Relaxed crystal structures

Dy3Au3Sb4 (I-43d), relaxed in r2SCAN:
{"group": "I-43d", "cell": {"a": 9.878}, "sites": [["Dy", "12a", 0.375, 0, 0.25], ["Au", "12b", 0.875, 0, 0.25], ["Sb", "16c", 0.0874, 0.0874, 0.0874]]}

Dy3Au3P4 (I-43d), relaxed in r2SCAN:
{"group": "I-43d", "cell": {"a": 9.282}, "sites": [["Dy", "12a", 0.375, 0, 0.25], ["Au", "12b", 0.875, 0, 0.25], ["P", "16c", 0.0827, 0.0827, 0.0827]]}

Dy3Ag3Bi4 (I-43d), relaxed in r2SCAN:
{"group": "I-43d", "cell": {"a": 10.105}, "sites": [["Dy", "12a", 0.375, 0, 0.25], ["Ag", "12b", 0.875, 0, 0.25], ["Bi", "16c", 0.0879, 0.0879, 0.0879]]}

La3Ag3As4 (I-43d), relaxed in r2SCAN:
{"group": "I-43d", "cell": {"a": 9.821}, "sites": [["La", "12a", 0.375, 0, 0.25], ["Ag", "12b", 0.875, 0, 0.25], ["As", "16c", 0.0788, 0.0788, 0.0788]]}

Dy3Ag3As4 (I-43d), relaxed in r2SCAN:
{"group": "I-43d", "cell": {"a": 9.464}, "sites": [["Dy", "12a", 0.375, 0, 0.25], ["Ag", "12b", 0.875, 0, 0.25], ["As", "16c", 0.0826, 0.0826, 0.0826]]}

Dy3Au3As4 (I-43d), relaxed in r2SCAN:
{"group": "I-43d", "cell": {"a": 9.476}, "sites": [["Dy", "12a", 0.375, 0, 0.25], ["Au", "12b", 0.875, 0, 0.25], ["As", "16c", 0.0865, 0.0865, 0.0865]]}

Dy3Ag3Sb4 (I-43d), relaxed in r2SCAN:
{"group": "I-43d", "cell": {"a": 9.9}, "sites": [["Dy", "12a", 0.375, 0, 0.25], ["Ag", "12b", 0.875, 0, 0.25], ["Sb", "16c", 0.0849, 0.0849, 0.0849]]}

Dy3Au3Bi4 (I-43d), relaxed in r2SCAN:
{"group": "I-43d", "cell": {"a": 10.083}, "sites": [["Dy", "12a", 0.375, 0, 0.25], ["Au", "12b", 0.875, 0, 0.25], ["Bi", "16c", 0.0907, 0.0907, 0.0907]]}
